Relaxed structures: Fm-3m Mg2Sn(110) on F-43m GaAs(110)

2 cells of Mg2Sn(110) on 3 of GaAs(110), with [001] along [1-1-2]; the film is strained by +2.7% and +2.7% in the plane and −1.2% along its normal. The learned potential PET-MAD placed the film on the substrate, for up to three pairs of terminations. DFT then relaxed up to 6 Å on each side of the interface, with the rest of the substrate held and the rest of the film rigid, and the same atoms of each slab alone.

The interface (36 As, 36 Ga, 40 Mg and 20 Sn atoms), relaxed in r2SCAN+rVV10:
132
Lattice="3.9949 5.6497 0 -7.9899 5.6497 0 0 0 60.48" pbc="T T F"
As -0.008 1.229 7.428
As -4.003 6.878 7.428
As -0.008 6.878 7.428
Ga -2.005 2.421 8.097
Ga -6 8.071 8.097
Ga -2.005 8.071 8.097
Ga -0.001 0.015 9.582
Ga -3.996 5.665 9.582
Ga -0.001 5.665 9.582
As -5.995 4.246 9.682
As -2 4.246 9.682
As 1.995 4.246 9.682
As -0.001 1.387 11.647
As -3.996 7.037 11.647
As -0.001 7.037 11.647
Ga -1.998 2.811 11.679
Ga -5.993 8.46 11.679
Ga -1.998 8.46 11.679
Ga 0 0 13.661
As -5.992 4.237 13.661
As -1.998 4.237 13.661
As 1.998 4.237 13.661
Ga -3.995 5.65 13.661
Ga 0 5.65 13.661
As 0 1.412 15.658
Ga -1.998 2.825 15.658
Ga 1.998 2.825 15.658
As -3.995 7.062 15.658
As 0 7.062 15.658
Ga -1.998 8.475 15.658
Ga 0 0 17.656
As -5.992 4.237 17.656
As -1.998 4.237 17.656
As 1.998 4.237 17.656
Ga -3.995 5.65 17.656
Ga 0 5.65 17.656
As 0 1.412 19.653
Ga -1.998 2.825 19.653
Ga 1.998 2.825 19.653
As -3.995 7.062 19.653
As 0 7.062 19.653
Ga -1.998 8.475 19.653
Ga 0 0 21.651
As -5.992 4.237 21.651
As -1.998 4.237 21.651
As 1.998 4.237 21.651
Ga -3.995 5.65 21.651
Ga 0 5.65 21.651
As 0 1.412 23.648
Ga -1.998 2.825 23.648
Ga 1.998 2.825 23.648
As -3.995 7.062 23.648
As 0 7.062 23.648
Ga -1.998 8.475 23.648
As 1.959 4.225 25.615
As -1.966 4.253 25.648
Ga -3.973 5.618 25.616
Ga 3.957 5.62 25.631
Ga 0.012 5.705 25.685
As -1.996 9.879 25.662
Ga -5.977 8.313 27.469
As -0.079 1.395 27.613
As -3.974 6.985 27.591
Ga -1.976 2.956 27.715
As 0.058 7.122 27.738
Ga -2.041 8.456 27.673
Ga 3.719 5.532 29.526
As 2.019 3.776 29.558
As -5.997 4.405 29.601
Ga 0.318 5.492 29.577
As -2.009 4.474 29.741
Ga -4.042 6.035 29.888
Mg -4.67 8.149 31.51
Mg -1.126 6.099 31.834
Sn 2.072 6.268 31.786
Mg -2.833 3.28 31.895
Sn -1.785 8.841 31.974
Mg -6.993 5.81 32.064
Mg 1.19 4.715 34.063
Sn -5.958 7.553 34.115
Mg -0.937 2.004 34.183
Mg -4.823 4.8 34.184
Sn -1.857 4.798 34.231
Mg -2.997 7.518 34.272
Mg -2.907 3.339 36.519
Mg -6.902 6.164 36.519
Mg -0.897 6.185 36.517
Sn 2.093 6.174 36.517
Mg -4.892 9.01 36.517
Sn -1.902 8.999 36.517
Mg -0.897 1.948 38.871
Mg -4.892 4.773 38.871
Sn -1.902 4.762 38.871
Mg 1.088 4.752 38.873
Sn -5.897 7.586 38.871
Mg -2.907 7.576 38.873
Mg -2.907 3.339 41.227
Mg -6.902 6.164 41.227
Mg -0.897 6.185 41.225
Sn 2.093 6.174 41.225
Mg -4.892 9.01 41.225
Sn -1.902 8.999 41.225
Mg -0.897 1.948 43.579
Mg -4.892 4.773 43.579
Sn -1.902 4.762 43.579
Mg 1.088 4.752 43.58
Sn -5.897 7.586 43.579
Mg -2.907 7.576 43.58
Mg -2.907 3.339 45.934
Mg -6.902 6.164 45.934
Mg -0.897 6.185 45.932
Sn 2.093 6.174 45.933
Mg -4.892 9.01 45.932
Sn -1.902 8.999 45.933
Mg -0.897 1.948 48.286
Mg -4.892 4.773 48.286
Sn -1.902 4.762 48.287
Mg 1.088 4.752 48.288
Sn -5.897 7.586 48.287
Mg -2.907 7.576 48.288
Mg -2.882 3.372 50.671
Mg -6.877 6.197 50.671
Mg -0.919 6.152 50.671
Sn 2.093 6.176 50.667
Mg -4.914 8.976 50.671
Sn -1.902 9.001 50.667
Mg -0.787 2.098 52.798
Mg 0.984 4.603 52.806
Mg -4.781 4.923 52.798
Mg -3.011 7.428 52.806
Sn -1.899 4.763 53.089
Sn -5.894 7.588 53.089

The strained slab of Fm-3m Mg2Sn(110) alone (40 Mg and 20 Sn atoms), relaxed in r2SCAN+rVV10:
60
Lattice="3.9949 5.6497 0 -7.9899 5.6497 0 0 0 34.56" pbc="T T F"
Sn 2.11 6.153 6.581
Sn -1.885 8.978 6.581
Mg -3.001 3.163 6.856
Mg -6.996 5.988 6.856
Mg -0.77 6.318 6.857
Mg -4.765 9.143 6.857
Mg -0.903 1.892 9.005
Mg -4.898 4.717 9.005
Sn -1.886 4.74 8.986
Mg 1.127 4.763 9.005
Sn -5.881 7.565 8.986
Mg -2.868 7.588 9.005
Mg -2.892 3.317 11.397
Mg -6.887 6.142 11.397
Mg -0.882 6.163 11.395
Sn 2.109 6.152 11.395
Mg -4.877 8.988 11.395
Sn -1.886 8.977 11.395
Mg -0.882 1.926 13.749
Sn -1.886 4.739 13.749
Mg -4.877 4.751 13.749
Sn -5.881 7.564 13.749
Mg 1.103 4.729 13.751
Mg -2.892 7.554 13.751
Mg -2.892 3.317 16.104
Mg -6.887 6.142 16.104
Mg -0.882 6.163 16.102
Sn 2.109 6.152 16.103
Mg -4.877 8.988 16.102
Sn -1.886 8.977 16.103
Mg -0.882 1.926 18.456
Sn -1.886 4.739 18.457
Mg 1.103 4.729 18.458
Mg -4.877 4.751 18.456
Sn -5.881 7.564 18.457
Mg -2.892 7.554 18.458
Mg -2.892 3.317 20.812
Mg -6.887 6.142 20.812
Mg -0.882 6.163 20.81
Sn 2.109 6.152 20.81
Mg -4.877 8.988 20.81
Sn -1.886 8.977 20.81
Mg -0.882 1.926 23.164
Sn -1.886 4.739 23.164
Mg 1.103 4.729 23.166
Mg -4.877 4.751 23.164
Sn -5.881 7.564 23.164
Mg -2.892 7.554 23.166
Mg -2.867 3.35 25.548
Mg -0.904 6.129 25.549
Mg -6.862 6.174 25.548
Sn 2.108 6.154 25.545
Mg -4.899 8.954 25.549
Sn -1.887 8.978 25.545
Mg -0.771 2.076 27.676
Mg 0.999 4.58 27.684
Mg -4.766 4.901 27.676
Mg -2.996 7.405 27.684
Sn -1.884 4.741 27.967
Sn -5.879 7.566 27.967
